Relaxed structures from a DFT study of an adlayer of atomic N on Si-terminated TaSi2(10-12)

They can include metastable forms and reference structures, such as a clean host or a free molecule. Learned potentials proposed many of the starting structures, and made any amorphous part.

A slab (N25Si60Ta27), relaxed in rev-vdW-DF2 with the first 45 atoms held:
112
Lattice="14.3049 0 0 -4.6427 10.6756 0 0 0 22.5" pbc="T T F"
Si 10.787 1.638 6
Si 6.519 2.264 6.038
Si -0.298 5.197 6
Si 9.74 5.822 6.038
Si 2.923 8.755 6
Si -1.344 9.381 6.038
Si 13.721 0.529 6.488
Si 2.636 4.087 6.488
Si 5.857 7.646 6.488
Ta 8.317 0.564 6.88
Si 4.068 1.101 6.86
Ta 11.538 4.123 6.88
Si 7.289 4.66 6.86
Ta 0.454 7.681 6.88
Si 10.509 8.218 6.86
Ta 0.257 3.004 7.31
Ta 3.478 6.563 7.31
Ta 6.698 10.121 7.31
Ta 1.67 0.107 7.74
Ta 4.891 3.665 7.74
Ta 8.112 7.224 7.74
Si 9.069 3.049 7.759
Si -2.015 6.607 7.759
Si 1.205 10.166 7.759
Si 12.182 1.921 8.132
Si 1.098 5.48 8.132
Si 4.319 9.038 8.132
Si 6.761 2.045 8.581
Si 2.493 2.671 8.62
Si 9.981 5.604 8.581
Si 5.714 6.229 8.62
Si -1.103 9.162 8.581
Si 8.935 9.788 8.62
Si 9.695 0.936 9.069
Si -1.389 4.494 9.069
Si 1.831 8.053 9.069
Si 0.042 1.508 9.442
Si 3.263 5.067 9.442
Si 6.483 8.625 9.442
Ta 4.291 0.971 9.461
Ta 7.512 4.53 9.461
Ta 10.733 8.088 9.461
Ta 10.536 3.411 9.891
Ta -0.548 6.97 9.891
Ta 2.672 10.528 9.891
Si 5.027 3.518 10.329
Si -2.816 10.529 10.306
Ta 12.001 0.561 10.423
Ta 0.901 4.085 10.406
Si 8.327 7.035 10.394
Ta 4.098 7.733 10.416
Si 0.143 9.393 10.607
Si 8.16 2.301 10.656
Si 11.418 5.886 10.811
Si 1.701 6.804 11.116
Si 4.953 10.279 11.145
Si 2.717 2.298 11.191
Si 12.836 3.2 11.154
Si 9.179 9.482 11.318
Si 9.159 4.955 11.447
Si 5.846 6.082 11.35
Si 5.83 1.431 11.515
Si -1.975 8.318 11.472
Ta 0.328 1.337 11.908
Ta 3.302 4.876 11.974
Si -0.692 5.483 11.977
Ta 6.85 8.527 11.981
Si 2.079 9.085 12.085
Si 10.313 2.161 12.188
Ta 3.248 0.001 12.604
N 11.756 1.37 12.833
Ta 6.044 3.856 12.806
N 1.419 4.524 12.844
N 3.453 8.342 12.827
Ta 8.018 1.022 13.238
N 9.323 5.147 13.186
Ta 9.457 7.315 13.236
N -1.906 8.567 13.176
N 0.713 9.569 13.255
N 1.409 0.296 13.418
N 4.263 3.792 13.509
Ta 11.508 4.915 13.526
Si 7.301 10.478 13.54
N -0.077 2.43 13.567
N 9.382 2.552 13.581
N -0.741 5.989 13.67
Si 3.236 6.786 13.702
N 7.644 7.445 13.709
N 6.012 9.492 13.721
Si 5.669 0.5 13.867
Si 3.336 2.405 13.852
N 7.04 2.638 14.049
Si 8.311 3.896 14.111
Si 6.25 6.52 14.077
Si 4.48 8.983 14.124
Si 12.696 2.137 14.176
Si 1.26 3.202 14.228
Ta -0.128 7.966 14.21
N 4.093 0.958 14.341
Si 0.857 5.455 14.348
N 6.901 4.993 14.371
Si -4.44 10.376 14.413
N 10.95 6.525 14.467
N 1.655 6.979 14.503
N 4.758 7.24 14.621
N 3.637 10.39 14.58
N 11.9 3.517 14.701
N 12.996 0.425 14.804
Si -2.684 8.07 14.794
N 10.061 8.78 14.804
N 1.031 4.267 15.487
N -1.236 8.247 15.673

A slab (N25Si60Ta27), relaxed in rev-vdW-DF2 with the first 45 atoms held:
112
Lattice="14.3049 0 0 -4.6427 10.6756 0 0 0 22.5" pbc="T T F"
Si 10.787 1.638 6
Si 6.519 2.264 6.038
Si -0.298 5.197 6
Si 9.74 5.822 6.038
Si 2.923 8.755 6
Si -1.344 9.381 6.038
Si 13.721 0.529 6.488
Si 2.636 4.087 6.488
Si 5.857 7.646 6.488
Ta 8.317 0.564 6.88
Si 4.068 1.101 6.86
Ta 11.538 4.123 6.88
Si 7.289 4.66 6.86
Ta 0.454 7.681 6.88
Si 10.509 8.218 6.86
Ta 0.257 3.004 7.31
Ta 3.478 6.563 7.31
Ta 6.698 10.121 7.31
Ta 1.67 0.107 7.74
Ta 4.891 3.665 7.74
Ta 8.112 7.224 7.74
Si 9.069 3.049 7.759
Si -2.015 6.607 7.759
Si 1.205 10.166 7.759
Si 12.182 1.921 8.132
Si 1.098 5.48 8.132
Si 4.319 9.038 8.132
Si 6.761 2.045 8.581
Si 2.493 2.671 8.62
Si 9.981 5.604 8.581
Si 5.714 6.229 8.62
Si -1.103 9.162 8.581
Si 8.935 9.788 8.62
Si 9.695 0.936 9.069
Si -1.389 4.494 9.069
Si 1.831 8.053 9.069
Si 0.042 1.508 9.442
Si 3.263 5.067 9.442
Si 6.483 8.625 9.442
Ta 4.291 0.971 9.461
Ta 7.512 4.53 9.461
Ta 10.733 8.088 9.461
Ta 10.536 3.411 9.891
Ta -0.548 6.97 9.891
Ta 2.672 10.528 9.891
Si 5.055 3.511 10.326
Ta 0.832 4.124 10.304
Si -2.769 10.57 10.333
Ta 11.998 0.546 10.424
Si 8.282 7.054 10.375
Ta 4.102 7.716 10.408
Si 0.189 9.385 10.589
Si 8.163 2.31 10.671
Si 11.373 5.869 10.719
Si 12.84 3.114 11.106
Si 4.944 10.272 11.138
Si 1.675 6.718 11.169
Si 3.031 2.167 11.325
Si 5.848 6.011 11.318
Si 9.068 4.963 11.382
Si -1.919 8.353 11.456
Si 9.163 9.597 11.483
Si 5.815 1.406 11.573
Ta 0.589 1.599 11.941
N 1.834 3.374 12.023
Ta 3.282 4.821 11.988
Ta 6.749 8.478 11.959
Si 10.272 2.112 12.149
Si -0.856 5.463 12.086
Si 2.116 9.021 12.09
Ta -1.162 10.642 12.623
N 11.727 1.403 12.842
Ta 5.993 3.852 12.849
N 3.497 8.301 12.854
N 9.088 5.174 13.096
Ta 9.42 7.295 13.095
Ta 8.128 1.091 13.24
N -1.696 8.449 13.154
N 0.864 9.547 13.327
N 1.616 0.374 13.421
Ta 11.173 4.553 13.396
Si 7.338 10.505 13.466
N 9.486 2.74 13.624
N 4.228 3.729 13.562
N -0.16 5.945 13.605
N 0.021 2.547 13.722
N 7.622 7.434 13.667
N 6.11 9.464 13.728
Si 3.281 6.776 13.788
Si 5.81 0.489 13.901
Si 3.476 2.242 13.979
Si -4.365 10.232 14.046
N 7.059 2.63 14.059
Si 8.245 3.933 14.139
N 11.06 6.361 14.113
Si 4.554 8.988 14.116
Si 12.764 2.114 14.166
Si 6.293 6.512 14.186
Ta 0.034 7.935 14.278
N 6.843 4.968 14.5
N 13.141 0.353 14.637
N 4.291 0.87 14.557
Si 1.379 2.931 14.607
Si -2.588 7.876 14.615
N 10.177 8.654 14.569
N 3.773 10.434 14.551
N 11.976 3.488 14.708
Si 1.11 5.51 14.675
N 4.814 7.256 14.658
N 1.861 7.04 14.833
N 1.387 4.223 15.634
N -1.231 8.014 15.641
